Relaxed crystal structures

Y5CuTe4 (I4/m), relaxed in r2SCAN:
{"group": "I4/m", "cell": {"a": 9.648, "c": 6.113}, "sites": [["Y", "2a", 0, 0, 0], ["Y", "8h", 0.2312, 0.4058, 0], ["Cu", "2b", 0, 0, 0.5], ["Te", "8h", 0.0889, 0.6927, 0]]}

AgCuHgSnS4 (I-4), relaxed in r2SCAN:
{"group": "I-4", "cell": {"a": 5.737, "c": 11.142}, "sites": [["Ag", "2a", 0, 0, 0], ["Cu", "2b", 0, 0, 0.5], ["Hg", "2c", 0, 0.5, 0.25], ["Sn", "2d", 0, 0.5, 0.75], ["S", "8g", 0.2199, 0.2426, 0.6176]]}

CuBSeS (Cc), relaxed in r2SCAN:
{"group": "Cc", "cell": {"a": 7.272, "b": 7.272, "c": 5.846, "beta": 127.08}, "sites": [["Cu", "4a", 0, 0.137, 0], ["B", "4a", 0.0228, 0.385, 0.5011], ["Se", "4a", 0.165, 0.1479, 0.7502], ["S", "4a", 0.1161, 0.4019, 0.2516]]}

CuHg2GaS4 (I-4), relaxed in r2SCAN:
{"group": "I-4", "cell": {"a": 5.661, "c": 10.972}, "sites": [["Cu", "2a", 0, 0, 0], ["Hg", "2b", 0, 0, 0.5], ["Hg", "2c", 0, 0.5, 0.25], ["Ga", "2d", 0, 0.5, 0.75], ["S", "8g", 0.2075, 0.2506, 0.8758]]}

CuHg2GaS4 (I-42m), relaxed in r2SCAN:
{"group": "I-42m", "cell": {"a": 5.542, "c": 11.486}, "sites": [["Cu", "2a", 0, 0, 0], ["Ga", "2b", 0, 0, 0.5], ["Hg", "4d", 0, 0.5, 0.25], ["S", "8i", 0.2507, 0.2507, 0.1067]]}
